Relaxed structures: P21/c Ag2SiS3(10-1) on P63/mmc MoSe2(0001)

1 cell of Ag2SiS3(10-1) on 8 of MoSe2(0001), with [010] along [11-20]; the film is strained by +0.1% and −0.6% in the plane and +0.4% along its normal. The learned potential PET-MAD placed the film on the substrate, for up to three pairs of terminations. DFT then relaxed up to 6 Å on each side of the interface, with the rest of the substrate held and the rest of the film rigid, and the same atoms of each slab alone.

The strained slab of P21/c Ag2SiS3(10-1) alone (24 Ag, 36 S and 12 Si atoms), relaxed in r2SCAN+rVV10:
72
Lattice="6.6199 0 0 0 11.466 0 0 0 33.6" pbc="T T F"
S 2.082 3.681 6.636
S 2.746 0.188 6.696
Ag 0.514 1.118 6.752
S 5.315 2.572 7.33
Si 3.152 2.113 7.429
Ag 1.15 4.639 8.683
Ag 1.656 11.115 9.004
Si 5.331 2.295 9.474
S 3.203 2.025 9.665
Ag 5.368 6.454 9.762
S 2.856 6.193 9.851
S 3.355 9.581 10.033
S 6.328 0.593 10.229
S 6.035 4.048 10.449
S 0.106 8.298 10.675
Si 2.281 7.995 10.785
Ag 1.742 3.368 11.17
Ag 4.665 10.787 11.819
Ag 4.092 5.261 11.984
Ag 0.439 1.101 12.627
Si 0.135 8.048 12.863
S 2.292 7.77 12.977
S 2.838 0.563 13.197
S 2.456 4.046 13.422
S 5.77 6.341 13.554
S 6.143 9.825 13.787
S 5.603 2.621 13.999
Si 3.447 2.345 14.116
Ag 3.745 9.284 14.355
Ag 0.937 5.233 15.111
Ag 1.392 11.033 15.171
Ag 5.207 6.972 15.928
Si 5.502 2.455 16.166
S 3.346 2.177 16.282
S 2.802 6.445 16.493
S 3.177 9.928 16.727
S 6.486 0.747 16.86
S 6.11 4.232 17.091
S 0.034 8.495 17.304
Si 2.192 8.223 17.419
Ag 1.891 3.702 17.651
Ag 4.703 11.109 18.415
Ag 4.236 5.444 18.475
Ag 0.439 1.378 19.234
Si 0.135 8.324 19.47
S 2.292 8.046 19.584
S 2.838 0.84 19.804
S 2.456 4.323 20.029
S 5.77 6.617 20.161
S 6.143 10.102 20.394
S 5.603 2.898 20.606
Si 3.447 2.622 20.723
Ag 3.745 9.561 20.962
Ag 0.781 5.394 21.593
Ag 1.349 11.368 21.758
Ag 5.03 7.326 22.386
Si 5.582 2.669 22.796
S 3.415 2.377 22.91
S 2.731 6.622 23.149
S 3.007 10.068 23.36
S 0.036 1.088 23.548
S 6.156 4.463 23.735
Ag 2.037 4.208 23.811
S 6.514 8.626 23.927
Si 2.016 8.366 24.118
Ag 4.968 10.995 24.572
Ag 4.506 6.031 24.907
Si 6.473 8.578 26.16
S 1.997 8.096 26.264
Ag 3.841 9.524 26.832
S 6.053 10.499 26.893
S 5.379 7.032 26.968
